Relaxed surfaces of NaAlSnP2 (Pnma)

Miller indices refer to the conventional cell with roughly a = 6.3 Å, b = 3.9 Å, c = 19.0 Å. A slab's termination, or an adsorbate's site, needn't be the most stable one. Unless it was free, the lattice is the bulk crystal's, which may come from another functional.

A (001) slab (4 Al, 4 Na, 8 P and 4 Sn atoms), relaxed in r2SCAN+rVV10:
20
Lattice="3.8411 0 0 0 6.3752 0 0 0 32.7585" pbc="T T F"
Na 2.881 4.435 7.668
Sn 0.96 0.323 9.008
P 0.96 2.887 9.227
Al 2.881 3.491 10.492
P 2.881 5.898 10.559
P 2.881 2.682 12.683
Al 2.881 0.283 12.798
P 0.96 6.059 14.074
Sn 0.96 3.451 14.199
Na 2.881 1.335 15.809
Na 0.96 5.04 16.949
Sn 2.881 2.924 18.56
P 2.881 0.316 18.685
Al 0.96 6.092 19.96
P 0.96 3.693 20.076
P 0.96 0.477 22.199
Al 0.96 2.884 22.266
P 2.881 3.489 23.531
Sn 2.881 6.053 23.75
Na 0.96 1.941 25.09
